Relaxed crystal structures

Tm5Si3C (P63/mcm), relaxed in r2SCAN:
{"group": "P6_3/mcm", "cell": {"a": 8.29, "c": 6.301}, "sites": [["Tm", "4d", "1/3", "2/3", 0], ["Tm", "6g", 0.2212, 0, 0.25], ["Si", "6g", 0.5903, 0, 0.25], ["C", "2b", 0, 0, 0]]}

Hf5Si3C (P63/mcm), relaxed in r2SCAN:
{"group": "P6_3/mcm", "cell": {"a": 7.836, "c": 5.576}, "sites": [["Hf", "4d", "1/3", "2/3", 0], ["Hf", "6g", 0.233, 0, 0.25], ["Si", "6g", 0.5955, 0, 0.25], ["C", "2b", 0, 0, 0]]}

Hf5Ge3C (P63/mcm), relaxed in r2SCAN:
{"group": "P6_3/mcm", "cell": {"a": 7.909, "c": 5.639}, "sites": [["Hf", "4d", "1/3", "2/3", 0], ["Hf", "6g", 0.2304, 0, 0.25], ["Ge", "6g", 0.5965, 0, 0.25], ["C", "2b", 0, 0, 0]]}

Ta5Si3C (P63/mcm), relaxed in r2SCAN:
{"group": "P6_3/mcm", "cell": {"a": 7.461, "c": 5.389}, "sites": [["Ta", "4d", "1/3", "2/3", 0], ["Ta", "6g", 0.2349, 0, 0.25], ["Si", "6g", 0.5936, 0, 0.25], ["C", "2b", 0, 0, 0]]}

Hf3Ta2Ge3C (P63/mcm), relaxed in r2SCAN:
{"group": "P6_3/mcm", "cell": {"a": 7.806, "c": 5.468}, "sites": [["Ta", "4d", "1/3", "2/3", 0], ["Hf", "6g", 0.2355, 0, 0.25], ["Ge", "6g", 0.5947, 0, 0.25], ["C", "2b", 0, 0, 0]]}

Hf3W2Ge3C (P63/mcm), relaxed in r2SCAN:
{"group": "P6_3/mcm", "cell": {"a": 7.74, "c": 5.366}, "sites": [["W", "4d", "1/3", "2/3", 0], ["Hf", "6g", 0.2359, 0, 0.25], ["Ge", "6g", 0.5941, 0, 0.25], ["C", "2b", 0, 0, 0]]}

Ta5Ga3C (P63/mcm), relaxed in r2SCAN:
{"group": "P6_3/mcm", "cell": {"a": 7.666, "c": 5.331}, "sites": [["Ta", "4d", "1/3", "2/3", 0], ["Ta", "6g", 0.2345, 0, 0.25], ["Ga", "6g", 0.5932, 0, 0.25], ["C", "2b", 0, 0, 0]]}

Hf2Ta3Ge3C (P63/mcm), relaxed in r2SCAN:
{"group": "P6_3/mcm", "cell": {"a": 7.661, "c": 5.577}, "sites": [["Hf", "4d", "1/3", "2/3", 0], ["Ta", "6g", 0.2287, 0, 0.25], ["Ge", "6g", 0.5968, 0, 0.25], ["C", "2b", 0, 0, 0]]}

Ta5Ge3C (P63/mcm), relaxed in r2SCAN:
{"group": "P6_3/mcm", "cell": {"a": 7.555, "c": 5.496}, "sites": [["Ta", "4d", "1/3", "2/3", 0], ["Ta", "6g", 0.2297, 0, 0.25], ["Ge", "6g", 0.5942, 0, 0.25], ["C", "2b", 0, 0, 0]]}

Hf5Sn3C (P63/mcm), relaxed in r2SCAN:
{"group": "P6_3/mcm", "cell": {"a": 8.362, "c": 5.765}, "sites": [["Hf", "4d", "1/3", "2/3", 0], ["Hf", "6g", 0.2194, 0, 0.25], ["Sn", "6g", 0.5957, 0, 0.25], ["C", "2b", 0, 0, 0]]}

Hf3Ta2Ge3C (C2/m), relaxed in r2SCAN:
{"group": "C2/m", "cell": {"a": 7.751, "b": 13.564, "c": 5.503, "beta": 89.93}, "sites": [["Ta", "4g", 0, 0.3331, 0], ["Hf", "4h", 0, 0.3336, 0.5], ["Ta", "4i", 0.2219, 0, 0.2506], ["Hf", "8j", 0.8767, 0.118, 0.2494], ["Ge", "4i", 0.5839, 0, 0.2398], ["Ge", "8j", 0.7005, 0.2998, 0.2431], ["C", "2a", 0, 0, 0], ["C", "2c", 0, 0, 0.5]]}

Hf3Ta2Ge3C (I-42m), relaxed in r2SCAN:
{"group": "I-42m", "cell": {"a": 6.963, "c": 12.525}, "sites": [["Hf", "4d", 0, 0.5, 0.25], ["Hf", "8i", 0.1664, 0.1664, 0.0994], ["Ta", "8i", 0.1613, 0.1613, 0.3965], ["Ge", "4c", 0, 0.5, 0], ["Ge", "8i", 0.3656, 0.3656, 0.2511], ["C", "2a", 0, 0, 0], ["C", "2b", 0, 0, 0.5]]}
